Relaxed surfaces of Cu2ThTi2O7 (Cmcm)

Miller indices refer to the conventional cell with roughly a = 19.8 Å, b = 5.4 Å, c = 5.4 Å. A slab's termination, or an adsorbate's site, needn't be the most stable one. Unless it was free, the lattice is the bulk crystal's, which may come from another functional.

A (100) slab (8 Cu, 28 O, 4 Th and 8 Ti atoms), relaxed in r2SCAN with the first 28 atoms held:
48
Lattice="5.3624 0 0 0 5.3671 0 0 0 34.3567" pbc="T T F"
Th 1.373 1.342 12.181
O 3.687 1.342 12.181
O 1.675 4.025 12.181
Th 3.99 4.025 12.181
O 0 0 13.71
O 0 2.684 13.71
O 2.681 0 14.143
O 2.681 2.684 14.143
Ti 4.001 1.342 14.385
Ti 1.362 4.025 14.385
O 4.092 1.342 16.242
O 1.271 4.025 16.242
Cu 0 0 16.552
Cu 0 2.684 16.552
Cu 2.681 0 17.805
Cu 2.681 2.684 17.805
O 1.411 1.342 18.114
O 3.952 4.025 18.114
Ti 1.32 1.342 19.972
Ti 4.043 4.025 19.972
O 0 0 20.213
O 0 2.684 20.213
O 2.681 0 20.647
O 2.681 2.684 20.647
O 1.006 1.342 22.176
Th 4.054 1.342 22.176
Th 1.309 4.025 22.176
O 4.356 4.025 22.176
Cu 0 0 7.909
Cu 0 2.684 7.909
O 4.157 1.342 8.124
O 1.205 4.025 8.124
Ti 3.991 1.342 9.971
Ti 1.371 4.025 9.971
O 2.681 0 10.223
O 2.681 2.684 10.223
O 0 0 10.645
O 0 2.684 10.645
O 2.681 0 23.711
O 2.681 2.684 23.711
O 0 0 24.134
O 0 2.684 24.134
Ti 1.31 1.342 24.386
Ti 4.052 4.025 24.386
O 1.476 1.342 26.232
O 3.886 4.025 26.232
Cu 2.681 0 26.448
Cu 2.681 2.684 26.448
